Relaxed structures from a DFT study of a single Cu adatom on Cu(100) with Ga in a quarter of its top layer

They can include metastable forms and reference structures, such as a clean host or a free molecule. Learned potentials proposed many of the starting structures, and made any amorphous part.

A clean slab (Cu76Ga4), relaxed in r2SCAN+rVV10 with the first 32 atoms held:
80
Lattice="10.0709 0 0 0 10.0709 0 0 0 22.6" pbc="T T F"
Cu 0 0 2
Cu 2.518 0 2
Cu 5.035 0 2
Cu 7.553 0 2
Cu 0 2.518 2
Cu 2.518 2.518 2
Cu 5.035 2.518 2
Cu 7.553 2.518 2
Cu 0 5.035 2
Cu 2.518 5.035 2
Cu 5.035 5.035 2
Cu 7.553 5.035 2
Cu 0 7.553 2
Cu 2.518 7.553 2
Cu 5.035 7.553 2
Cu 7.553 7.553 2
Cu 1.259 1.259 3.78
Cu 3.776 1.259 3.78
Cu 6.294 1.259 3.78
Cu 8.812 1.259 3.78
Cu 1.259 3.776 3.78
Cu 3.776 3.776 3.78
Cu 6.294 3.776 3.78
Cu 8.812 3.776 3.78
Cu 1.259 6.294 3.78
Cu 3.776 6.294 3.78
Cu 6.294 6.294 3.78
Cu 8.812 6.294 3.78
Cu 1.259 8.812 3.78
Cu 3.776 8.812 3.78
Cu 6.294 8.812 3.78
Cu 8.812 8.812 3.78
Cu 0 0 5.569
Cu 2.518 0 5.573
Cu 5.035 0 5.569
Cu 7.553 0 5.573
Cu 0 2.518 5.573
Cu 2.518 2.518 5.556
Cu 5.035 2.518 5.573
Cu 7.553 2.518 5.556
Cu 0 5.035 5.569
Cu 2.518 5.035 5.573
Cu 5.035 5.035 5.569
Cu 7.553 5.035 5.573
Cu 0 7.553 5.573
Cu 2.518 7.553 5.556
Cu 5.035 7.553 5.573
Cu 7.553 7.553 5.556
Cu 1.26 1.26 7.354
Cu 3.775 1.26 7.354
Cu 6.296 1.26 7.354
Cu 8.81 1.26 7.354
Cu 1.26 3.775 7.354
Cu 3.775 3.775 7.354
Cu 6.296 3.775 7.354
Cu 8.81 3.775 7.354
Cu 1.26 6.296 7.354
Cu 3.775 6.296 7.354
Cu 6.296 6.296 7.354
Cu 8.81 6.296 7.354
Cu 1.26 8.81 7.354
Cu 3.775 8.81 7.354
Cu 6.296 8.81 7.354
Cu 8.81 8.81 7.354
Cu 2.518 0 9.121
Cu 7.553 0 9.121
Cu 0 2.518 9.121
Cu 2.518 2.518 9.098
Cu 5.035 2.518 9.121
Cu 7.553 2.518 9.098
Cu 2.518 5.035 9.121
Cu 7.553 5.035 9.121
Cu 0 7.553 9.121
Cu 2.518 7.553 9.098
Cu 5.035 7.553 9.121
Cu 7.553 7.553 9.098
Ga 0 0 9.242
Ga 5.035 0 9.242
Ga 0 5.035 9.242
Ga 5.035 5.035 9.242

A clean slab (Cu76Ga4), relaxed in PBEsol with the first 32 atoms held:
80
Lattice="10.08 0 0 0 10.08 0 0 0 22.6203" pbc="T T F"
Cu 0 0 2.002
Cu 2.52 0 2.002
Cu 5.04 0 2.002
Cu 7.56 0 2.002
Cu 0 2.52 2.002
Cu 2.52 2.52 2.002
Cu 5.04 2.52 2.002
Cu 7.56 2.52 2.002
Cu 0 5.04 2.002
Cu 2.52 5.04 2.002
Cu 5.04 5.04 2.002
Cu 7.56 5.04 2.002
Cu 0 7.56 2.002
Cu 2.52 7.56 2.002
Cu 5.04 7.56 2.002
Cu 7.56 7.56 2.002
Cu 1.26 1.26 3.784
Cu 3.78 1.26 3.784
Cu 6.3 1.26 3.784
Cu 8.82 1.26 3.784
Cu 1.26 3.78 3.784
Cu 3.78 3.78 3.784
Cu 6.3 3.78 3.784
Cu 8.82 3.78 3.784
Cu 1.26 6.3 3.784
Cu 3.78 6.3 3.784
Cu 6.3 6.3 3.784
Cu 8.82 6.3 3.784
Cu 1.26 8.82 3.784
Cu 3.78 8.82 3.784
Cu 6.3 8.82 3.784
Cu 8.82 8.82 3.784
Cu 0 0 5.573
Cu 2.52 0 5.576
Cu 5.04 0 5.573
Cu 7.56 0 5.576
Cu 0 2.52 5.576
Cu 2.52 2.52 5.557
Cu 5.04 2.52 5.576
Cu 7.56 2.52 5.557
Cu 0 5.04 5.573
Cu 2.52 5.04 5.576
Cu 5.04 5.04 5.573
Cu 7.56 5.04 5.576
Cu 0 7.56 5.576
Cu 2.52 7.56 5.557
Cu 5.04 7.56 5.576
Cu 7.56 7.56 5.557
Cu 1.261 1.261 7.355
Cu 3.779 1.261 7.355
Cu 6.301 1.261 7.355
Cu 8.819 1.261 7.355
Cu 1.261 3.779 7.355
Cu 3.779 3.779 7.355
Cu 6.301 3.779 7.355
Cu 8.819 3.779 7.355
Cu 1.261 6.301 7.355
Cu 3.779 6.301 7.355
Cu 6.301 6.301 7.355
Cu 8.819 6.301 7.355
Cu 1.261 8.819 7.355
Cu 3.779 8.819 7.355
Cu 6.301 8.819 7.355
Cu 8.819 8.819 7.355
Cu 2.52 0 9.118
Cu 7.56 0 9.118
Cu 0 2.52 9.118
Cu 2.52 2.52 9.097
Cu 5.04 2.52 9.118
Cu 7.56 2.52 9.097
Cu 2.52 5.04 9.118
Cu 7.56 5.04 9.118
Cu 0 7.56 9.118
Cu 2.52 7.56 9.097
Cu 5.04 7.56 9.118
Cu 7.56 7.56 9.097
Ga 0 0 9.247
Ga 5.04 0 9.247
Ga 0 5.04 9.247
Ga 5.04 5.04 9.247

A clean slab (Cu76Ga4), relaxed in RPBE with the first 32 atoms held:
80
Lattice="10.3891 0 0 0 10.3891 0 0 0 23.3142" pbc="T T F"
Cu 0 0 2.063
Cu 2.597 0 2.063
Cu 5.194 0 2.063
Cu 7.792 0 2.063
Cu 0 2.597 2.063
Cu 2.597 2.597 2.063
Cu 5.194 2.597 2.063
Cu 7.792 2.597 2.063
Cu 0 5.194 2.063
Cu 2.597 5.194 2.063
Cu 5.194 5.194 2.063
Cu 7.792 5.194 2.063
Cu 0 7.792 2.063
Cu 2.597 7.792 2.063
Cu 5.194 7.792 2.063
Cu 7.792 7.792 2.063
Cu 1.299 1.299 3.9
Cu 3.896 1.299 3.9
Cu 6.493 1.299 3.9
Cu 9.09 1.299 3.9
Cu 1.299 3.896 3.9
Cu 3.896 3.896 3.9
Cu 6.493 3.896 3.9
Cu 9.09 3.896 3.9
Cu 1.299 6.493 3.9
Cu 3.896 6.493 3.9
Cu 6.493 6.493 3.9
Cu 9.09 6.493 3.9
Cu 1.299 9.09 3.9
Cu 3.896 9.09 3.9
Cu 6.493 9.09 3.9
Cu 9.09 9.09 3.9
Cu 0 0 5.747
Cu 2.597 0 5.747
Cu 5.194 0 5.747
Cu 7.792 0 5.747
Cu 0 2.597 5.747
Cu 2.597 2.597 5.727
Cu 5.194 2.597 5.747
Cu 7.792 2.597 5.727
Cu 0 5.194 5.747
Cu 2.597 5.194 5.747
Cu 5.194 5.194 5.747
Cu 7.792 5.194 5.747
Cu 0 7.792 5.747
Cu 2.597 7.792 5.727
Cu 5.194 7.792 5.747
Cu 7.792 7.792 5.727
Cu 1.3 1.3 7.58
Cu 3.894 1.3 7.58
Cu 6.495 1.3 7.58
Cu 9.089 1.3 7.58
Cu 1.3 3.894 7.58
Cu 3.894 3.894 7.58
Cu 6.495 3.894 7.58
Cu 9.089 3.894 7.58
Cu 1.3 6.495 7.58
Cu 3.894 6.495 7.58
Cu 6.495 6.495 7.58
Cu 9.089 6.495 7.58
Cu 1.3 9.089 7.58
Cu 3.894 9.089 7.58
Cu 6.495 9.089 7.58
Cu 9.089 9.089 7.58
Cu 2.597 0 9.394
Cu 7.792 0 9.394
Cu 0 2.597 9.394
Cu 2.597 2.597 9.37
Cu 5.194 2.597 9.394
Cu 7.792 2.597 9.37
Cu 2.597 5.194 9.394
Cu 7.792 5.194 9.394
Cu 0 7.792 9.394
Cu 2.597 7.792 9.37
Cu 5.194 7.792 9.394
Cu 7.792 7.792 9.37
Ga 0 0 9.532
Ga 5.194 0 9.532
Ga 0 5.194 9.532
Ga 5.194 5.194 9.532
